Relaxed surfaces of WOBr4 (I4)

Miller indices refer to the conventional cell with roughly a = 9.3 Å, c = 3.9 Å. A slab's termination, or an adsorbate's site, needn't be the most stable one. Unless it was free, the lattice is the bulk crystal's, which may come from another functional.

A (110) slab (8 Br, 2 O and 2 W atoms), relaxed in r2SCAN:
12
Lattice="3.8828 0 0 1.9414 6.6074 0 0 0 25.5816" pbc="T T F"
Br 1.931 5.395 7.37
Br 3.873 2.12 8.269
O 1.866 0.004 9.496
W 3.611 0.005 9.492
Br 1.933 4.492 10.708
Br 3.871 1.229 11.608
Br 3.871 5.378 13.973
Br 1.933 2.115 14.874
W 3.611 6.602 16.09
O 5.749 6.603 16.086
Br 3.873 4.487 17.313
Br 1.931 1.212 18.211

A (120) slab (20 Br, 5 O and 5 W atoms), relaxed in r2SCAN:
30
Lattice="3.8828 0 0 0 20.8944 0 0 0 27.8887" pbc="T T F"
Br 3.878 20.286 7.413
Br 3.875 2.307 9.258
Br 1.931 5.738 9.413
O 1.871 20.82 9.804
W 3.617 20.82 9.799
Br 3.878 18.43 10.322
Br 1.929 8.632 11.303
Br 3.866 12.055 11.548
W 1.669 6.241 11.807
O 3.806 6.238 11.809
Br 3.876 0.458 12.184
Br 1.929 3.847 12.308
Br 3.867 14.934 13.466
Br 1.929 18.325 13.692
O 1.86 12.537 13.944
W 3.606 12.537 13.944
Br 1.929 6.748 14.197
Br 3.867 10.139 14.423
Br 1.929 0.332 15.581
Br 3.876 3.721 15.705
W 1.669 18.833 16.082
O 3.806 18.835 16.08
Br 3.866 13.018 16.341
Br 1.929 16.441 16.586
Br 3.878 6.644 17.566
O 1.871 4.254 18.085
W 3.617 4.254 18.09
Br 1.931 19.335 18.475
Br 3.875 1.871 18.631
Br 3.878 4.787 20.476

A (530) slab (28 Br, 7 O and 7 W atoms), relaxed in r2SCAN:
42
Lattice="3.8828 0 0 1.9414 27.243 0 0 0 27.8693" pbc="T T F"
Br 1.931 25.668 7.42
Br 3.872 1.874 7.533
Br 3.87 19.217 8.933
Br 3.87 22.668 9.049
O 1.866 0.09 9.211
W 3.611 0.093 9.208
Br 1.93 12.744 10.466
Br 1.931 16.199 10.553
O 1.864 20.885 10.725
W 3.609 20.885 10.722
Br 1.929 25.556 10.881
Br 3.87 1.775 10.982
Br 3.88 6.271 12.216
Br 3.881 9.73 12.197
W 1.669 14.43 12.239
O 3.807 14.43 12.242
Br 3.87 19.096 12.387
Br 3.868 22.559 12.503
O 1.875 8.013 13.935
W 3.621 8.013 13.935
Br 1.931 12.656 13.919
Br 3.87 27.152 13.859
Br 1.931 3.369 13.951
Br 1.928 16.116 14.01
Br 1.927 20.709 15.366
Br 1.929 24.172 15.482
W 1.669 1.595 15.63
O 3.807 1.595 15.627
Br 3.881 6.295 15.673
Br 3.88 9.754 15.653
Br 3.87 14.251 16.888
Br 3.871 17.713 16.988
W 1.668 22.383 17.148
O 3.805 22.383 17.144
Br 3.872 27.069 17.317
Br 1.93 3.281 17.403
O 1.866 15.936 18.659
W 3.611 15.932 18.662
Br 1.928 20.6 18.82
Br 1.929 24.051 18.937
Br 3.872 14.151 20.336
Br 3.872 17.601 20.449

A (130) slab (20 Br, 5 O and 5 W atoms), relaxed in r2SCAN:
30
Lattice="3.8828 0 0 1.9414 14.7746 0 0 0 31.4415" pbc="T T F"
Br 1.931 14.568 7.37
Br 3.87 2.394 9.638
O 3.807 14.731 9.814
W 5.553 14.731 9.809
Br 1.93 12.29 9.964
Br 1.933 5.745 10.313
Br 3.871 0.122 12.248
Br 1.931 8.34 12.59
W 1.672 5.901 12.753
O 3.809 5.898 12.756
Br 1.932 3.46 12.906
Br 3.873 11.67 13.281
Br 1.932 6.062 15.193
Br 3.871 14.261 15.573
O 1.865 11.82 15.721
W 3.611 11.82 15.721
Br 3.871 9.378 15.868
Br 3.873 2.803 16.249
Br 3.873 11.969 18.16
Br 3.873 5.405 18.536
O 1.867 2.966 18.685
W 3.613 2.964 18.688
Br 3.873 0.525 18.852
Br 1.93 8.743 19.194
Br 3.874 3.12 21.129
Br 1.93 11.35 21.478
W 1.67 8.908 21.632
O 3.807 8.909 21.627
Br 1.929 6.471 21.803
Br 1.931 9.071 24.071
